Relaxed structures: Pm-3m NdCd(100) on I4/mmm SnF4(001)

5 cells of NdCd(100) on 4 of SnF4(001), with [02-1] along [100]; the film is strained by −4.9% and −4.9% in the plane and +9.8% along its normal. The learned potential PET-MAD placed the film on the substrate, for up to three pairs of terminations. DFT then relaxed up to 6 Å on each side of the interface, with the rest of the substrate held and the rest of the film rigid, and the same atoms of each slab alone.

The interface (20 Cd, 80 F, 20 Nd and 20 Sn atoms), relaxed in r2SCAN+rVV10:
140
Lattice="8.1294 0 0 0 8.1294 0 0 0 50.4" pbc="T T F"
F 4.053 0 7.047
F 8.118 0 7.047
F 4.053 4.065 7.047
F 8.118 4.065 7.047
F 4.063 2.03 8.909
F 8.128 2.03 8.909
F 2.028 4.061 8.91
Sn 4.061 4.061 8.924
F 6.093 4.061 8.91
Sn 8.126 4.061 8.924
F 4.063 6.095 8.909
F 8.128 6.095 8.909
F 2.028 8.126 8.91
Sn 4.061 8.126 8.924
F 6.093 8.126 8.91
Sn 8.126 8.126 8.924
F 4.061 0.003 10.814
F 8.125 0.003 10.814
F 4.061 4.067 10.814
F 8.125 4.067 10.814
F 2.03 2.034 10.947
F 6.095 2.034 10.947
F 2.03 6.099 10.947
F 6.095 6.099 10.947
F 2.032 0 12.839
F 6.097 0 12.839
F 0 2.032 12.839
Sn 2.032 2.032 12.839
F 4.065 2.032 12.839
Sn 6.097 2.032 12.839
F 2.032 4.065 12.839
F 6.097 4.065 12.839
F 0 6.097 12.839
Sn 2.032 6.097 12.839
F 4.065 6.097 12.839
Sn 6.097 6.097 12.839
F 0 0 14.742
F 4.065 0 14.742
F 2.032 2.032 14.739
F 6.097 2.032 14.739
F 0 4.065 14.742
F 4.065 4.065 14.742
F 2.032 6.097 14.739
F 6.097 6.097 14.739
Sn 0 0 16.642
F 2.032 0 16.642
Sn 4.065 0 16.642
F 6.097 0 16.642
F 0 2.032 16.642
F 4.065 2.032 16.642
Sn 0 4.065 16.642
F 2.032 4.065 16.642
Sn 4.065 4.065 16.642
F 6.097 4.065 16.642
F 0 6.097 16.642
F 4.065 6.097 16.642
F 0 0 18.542
F 4.065 0 18.542
F 2.032 2.032 18.545
F 6.097 2.032 18.545
F 0 4.065 18.542
F 4.065 4.065 18.542
F 2.032 6.097 18.545
F 6.097 6.097 18.545
F 2.032 0 20.445
F 6.097 0 20.445
F 0 2.032 20.445
Sn 2.032 2.032 20.445
F 4.065 2.032 20.445
Sn 6.097 2.032 20.445
F 2.032 4.065 20.445
F 6.097 4.065 20.445
F 0 6.097 20.445
Sn 2.032 6.097 20.445
F 4.065 6.097 20.445
Sn 6.097 6.097 20.445
F 0.014 0.033 22.298
F 4.041 0.012 22.294
F 4.062 4.046 22.294
F 0.025 4.061 22.3
F 2.034 2.033 22.356
F 6.097 2.036 22.354
F 2.034 6.097 22.353
F 6.098 6.1 22.352
Sn 8.121 0.038 24.208
Sn 0.033 4.098 24.209
Sn 4.094 4.056 24.203
Sn 4.053 8.124 24.203
F 6.087 0.026 24.35
F 4.063 2.025 24.448
F 2.063 4.064 24.447
F 6.128 4.06 24.366
F 0.024 6.132 24.357
F 4.057 6.089 24.358
F 2.023 0.024 24.459
F 0.019 2.068 24.459
F 4.167 4.113 26.196
F 8.11 4.187 26.202
F 4.123 8.047 26.197
F 8.03 8.105 26.201
Cd 6.907 0.531 28.172
Cd 5.294 3.639 28.177
Cd 0.483 5.343 28.171
Cd 3.587 6.951 28.178
Cd 2.041 2.084 28.354
Nd 4.537 1.268 30.315
Nd 7.666 2.9 30.309
Nd 2.851 4.587 30.317
Nd 6.102 6.145 30.3
Nd 1.219 7.716 30.311
Cd 6.938 0.467 32.45
Cd 2.035 2.085 32.401
Cd 5.266 3.704 32.451
Cd 0.417 5.315 32.45
Cd 3.654 6.987 32.452
Nd 4.475 1.273 34.54
Nd 7.727 2.899 34.54
Nd 2.849 4.524 34.54
Nd 6.101 6.15 34.54
Nd 1.223 7.776 34.54
Cd 6.914 0.46 36.639
Cd 2.036 2.086 36.639
Cd 5.288 3.712 36.639
Cd 0.41 5.337 36.639
Cd 3.662 6.963 36.639
Nd 4.473 1.27 38.833
Nd 7.725 2.895 38.833
Nd 2.848 4.521 38.833
Nd 6.099 6.147 38.833
Nd 1.222 7.773 38.833
Cd 6.913 0.453 41.067
Cd 2.036 2.079 41.067
Cd 5.287 3.705 41.067
Cd 0.41 5.331 41.067
Cd 3.662 6.957 41.067
Nd 4.47 1.262 43.148
Nd 7.722 2.888 43.148
Nd 2.844 4.514 43.148
Nd 6.096 6.14 43.148
Nd 1.218 7.766 43.148

The strained slab of Pm-3m NdCd(100) alone (20 Cd and 20 Nd atoms), relaxed in r2SCAN+rVV10:
40
Lattice="8.1294 0 0 0 8.1294 0 0 0 28.8" pbc="T T F"
Cd 6.914 0.464 7.053
Cd 2.035 2.089 7.059
Cd 5.279 3.714 7.053
Cd 0.411 5.339 7.053
Cd 3.658 6.969 7.054
Nd 4.475 1.275 9.064
Nd 7.72 2.903 9.064
Nd 2.846 4.529 9.066
Nd 6.098 6.152 9.057
Nd 1.22 7.778 9.065
Cd 6.912 0.461 11.183
Cd 2.033 2.09 11.182
Cd 5.286 3.719 11.184
Cd 0.405 5.342 11.183
Cd 3.663 6.969 11.183
Nd 4.472 1.277 13.307
Nd 7.724 2.903 13.307
Nd 2.846 4.529 13.307
Nd 6.098 6.155 13.307
Nd 1.22 7.781 13.307
Cd 6.911 0.464 15.406
Cd 2.033 2.09 15.406
Cd 5.285 3.716 15.406
Cd 0.407 5.342 15.406
Cd 3.659 6.968 15.406
Nd 4.47 1.274 17.6
Nd 7.722 2.9 17.6
Nd 2.844 4.526 17.6
Nd 6.096 6.152 17.6
Nd 1.219 7.778 17.6
Cd 6.91 0.458 19.835
Cd 2.033 2.083 19.835
Cd 5.284 3.709 19.835
Cd 0.407 5.335 19.835
Cd 3.658 6.961 19.835
Nd 4.467 1.267 21.915
Nd 7.719 2.893 21.915
Nd 2.841 4.519 21.915
Nd 6.093 6.145 21.915
Nd 1.215 7.771 21.915
